Relaxed structures: Cmcm ZrTe5(010) on Fm-3m Pd(110)

1 cell of ZrTe5(010) on 5 of Pd(110), with [100] along [001]; the film is strained by +0.7% and −3.0% in the plane and +0.9% along its normal. The learned potential PET-MAD placed the film on the substrate, for up to three pairs of terminations. DFT then relaxed up to 6 Å on each side of the interface, with the rest of the substrate held and the rest of the film rigid, and the same atoms of each slab alone.

The interface (45 Pd, 20 Te and 4 Zr atoms), relaxed in r2SCAN+rVV10:
69
Lattice="0 3.8972 0 -13.7788 0 0 0 0 38.4" pbc="T T F"
Pd -13.771 0 6.923
Pd -11.015 0 6.923
Pd -8.26 0 6.923
Pd -5.504 0 6.923
Pd -2.748 0 6.923
Pd -12.394 1.949 8.192
Pd -9.638 1.949 8.192
Pd -6.882 1.949 8.192
Pd -4.127 1.949 8.192
Pd -1.371 1.949 8.192
Pd -13.772 0.002 9.605
Pd -11.017 0.002 9.605
Pd -8.261 0.002 9.605
Pd -5.505 0.002 9.605
Pd -2.749 0.002 9.605
Pd -12.4 1.95 10.977
Pd -9.644 1.95 10.977
Pd -6.888 1.95 10.977
Pd -4.133 1.95 10.977
Pd -1.377 1.95 10.977
Pd -11.023 0 12.325
Pd -8.267 0 12.325
Pd -5.512 0 12.325
Pd -2.756 0 12.325
Pd 0 0 12.325
Pd -12.414 1.947 13.741
Pd -9.667 1.948 13.699
Pd -6.894 1.948 13.703
Pd -4.121 1.948 13.692
Pd -1.341 1.947 13.74
Pd -8.295 3.895 15.042
Pd -5.506 3.895 15.044
Pd -2.713 3.895 15.044
Pd -11.047 3.895 15.085
Pd -13.764 3.895 15.213
Pd -9.668 1.946 16.449
Pd -6.89 1.946 16.406
Pd -4.129 1.946 16.379
Pd -1.325 1.944 16.547
Pd -12.441 1.946 16.566
Pd -11.047 3.895 17.76
Pd -8.399 3.894 17.814
Pd -2.612 3.893 17.773
Pd -5.519 3.894 17.899
Pd -13.768 3.888 18.307
Te -3.843 1.944 19.002
Te -7.192 1.945 19.06
Te -11.86 3.874 20.172
Te -0.782 1.921 20.279
Zr -5.347 3.887 20.779
Te -9.579 1.927 21.293
Te -2.592 3.883 21.893
Zr -12.302 1.925 22.413
Te -7.722 3.877 22.496
Te -5.122 1.937 22.916
Te -13.766 3.875 24.124
Te -11.004 3.874 24.13
Te -6.876 3.87 26.249
Te -4.114 3.874 26.249
Te -12.42 1.931 27.57
Zr -5.497 1.923 27.977
Te -9.834 3.88 28.255
Te -1.153 3.884 28.273
Te -8.071 1.933 29.482
Te -2.923 1.931 29.49
Zr -12.382 3.881 29.819
Te -5.532 3.869 30.227
Te -13.763 1.934 31.545
Te -10.999 1.932 31.546

The strained slab of Cmcm ZrTe5(010) alone (20 Te and 4 Zr atoms), relaxed in r2SCAN+rVV10:
24
Lattice="0 3.8972 0 -13.7788 0 0 0 0 25.92" pbc="T T F"
Te -6.845 1.918 6.598
Te -4.098 1.917 6.621
Te -12.329 3.862 7.916
Zr -5.485 3.866 8.338
Te -9.826 1.916 8.628
Te -1.167 1.914 8.669
Te -8.064 3.866 9.848
Te -2.94 3.864 9.886
Zr -12.368 1.912 10.176
Te -5.44 1.918 10.587
Te -13.74 3.859 11.897
Te -10.978 3.858 11.904
Te -6.849 3.854 14.023
Te -4.087 3.858 14.022
Te -12.394 1.915 15.344
Zr -5.471 1.907 15.751
Te -9.808 3.864 16.028
Te -1.126 3.868 16.046
Te -8.044 1.917 17.256
Te -2.896 1.916 17.263
Zr -12.356 3.865 17.592
Te -5.505 3.854 18
Te -13.737 1.918 19.319
Te -10.972 1.916 19.319
